Relaxed structures: Im-3m Li(110) on Fm-3m HgPo(100)

9 cells of Li(110) on 4 of HgPo(100), with [1-1-1] along [011]; the film is strained by +3.4% and −2.5% in the plane and −0.9% along its normal. The learned potential PET-MAD placed the film on the substrate, for up to three pairs of terminations. DFT then relaxed up to 6 Å on each side of the interface, with the rest of the substrate held and the rest of the film rigid, and the same atoms of each slab alone.

The interface (Hg16Li45Po16), relaxed in r2SCAN+rVV10:
77
Lattice="8.7996 0 0 0 8.7996 0 0 0 35.84" pbc="T T F"
Po 4.393 4.396 7.033
Po 8.793 4.396 7.033
Po 4.393 8.796 7.033
Po 8.793 8.796 7.033
Hg 2.195 2.192 7.085
Hg 6.595 2.192 7.085
Hg 2.195 6.592 7.085
Hg 6.595 6.592 7.085
Hg 0.018 0.001 10.207
Hg 4.418 0.001 10.207
Hg 0.018 4.401 10.207
Hg 4.418 4.401 10.207
Po 2.216 2.201 10.264
Po 6.616 2.201 10.264
Po 2.216 6.601 10.264
Po 6.616 6.601 10.264
Hg 2.217 2.215 13.261
Hg 6.623 2.208 13.258
Hg 2.209 6.608 13.272
Hg 6.628 6.62 13.263
Po 4.274 8.675 13.547
Po 4.578 4.26 13.627
Po 0.153 4.547 13.613
Po 8.667 0.17 13.668
Hg 4.423 0.084 16.445
Hg 0.008 4.394 16.524
Hg 4.441 4.45 16.529
Hg 0.027 0.044 16.583
Po 2.222 2.235 17.005
Po 6.637 6.662 16.979
Po 2.231 6.631 17.183
Po 6.611 2.229 17.456
Li 4.489 7.314 18.818
Li 4.182 1.701 18.915
Li 2.833 4.45 18.896
Li 6.086 4.697 18.888
Li 0.002 5.959 18.895
Li 1.657 8.776 18.926
Li 0.249 2.699 18.966
Li 7.214 8.616 18.976
Li 6.536 2.308 20.186
Li 6.403 6.703 21.404
Li 3.381 6.79 21.546
Li 2.575 1.095 21.606
Li 8.461 0.944 21.744
Li 1.571 3.94 21.671
Li 4.567 3.883 21.689
Li 0.509 6.955 21.687
Li 5.347 0.546 21.756
Li 7.641 4.13 21.781
Li 0.569 2.445 24.058
Li 3.502 2.445 24.058
Li 6.435 2.445 24.058
Li 2.524 5.378 24.058
Li 5.457 5.378 24.058
Li 8.39 5.378 24.058
Li 1.546 8.311 24.058
Li 4.48 8.311 24.058
Li 7.413 8.311 24.058
Li 2.53 0.979 26.457
Li 5.463 0.979 26.457
Li 8.396 0.979 26.457
Li 1.552 3.913 26.457
Li 4.485 3.913 26.457
Li 7.418 3.913 26.457
Li 0.574 6.846 26.457
Li 3.507 6.846 26.457
Li 6.44 6.846 26.457
Li 0.562 2.457 28.8
Li 3.495 2.457 28.8
Li 6.428 2.457 28.8
Li 2.517 5.39 28.8
Li 5.451 5.39 28.8
Li 8.384 5.39 28.8
Li 1.54 8.323 28.8
Li 4.473 8.323 28.8
Li 7.406 8.323 28.8

The strained slab of Im-3m Li(110) alone (Li45), relaxed in r2SCAN+rVV10:
45
Lattice="8.7996 0 0 0 8.7996 0 0 0 23.04" pbc="T T F"
Li 0.568 2.471 6.781
Li 3.501 2.471 6.781
Li 6.434 2.471 6.781
Li 2.523 5.404 6.781
Li 5.457 5.404 6.781
Li 8.39 5.404 6.781
Li 1.546 8.337 6.781
Li 4.479 8.337 6.781
Li 7.412 8.337 6.781
Li 2.535 0.994 9.123
Li 5.468 0.994 9.123
Li 8.401 0.994 9.123
Li 1.557 3.927 9.123
Li 4.49 3.927 9.123
Li 7.423 3.927 9.123
Li 0.579 6.86 9.123
Li 3.513 6.86 9.123
Li 6.446 6.86 9.123
Li 0.576 2.457 11.517
Li 3.509 2.457 11.517
Li 6.442 2.457 11.517
Li 2.531 5.391 11.517
Li 5.464 5.391 11.517
Li 8.398 5.391 11.517
Li 1.553 8.324 11.517
Li 4.487 8.324 11.517
Li 7.42 8.324 11.517
Li 2.537 0.992 13.915
Li 5.47 0.992 13.915
Li 8.403 0.992 13.915
Li 1.559 3.925 13.915
Li 4.492 3.925 13.915
Li 7.425 3.925 13.915
Li 0.581 6.859 13.915
Li 3.514 6.859 13.915
Li 6.448 6.859 13.915
Li 0.569 2.47 16.259
Li 3.502 2.47 16.259
Li 6.436 2.47 16.259
Li 2.525 5.403 16.259
Li 5.458 5.403 16.259
Li 8.391 5.403 16.259
Li 1.547 8.336 16.259
Li 4.48 8.336 16.259
Li 7.413 8.336 16.259
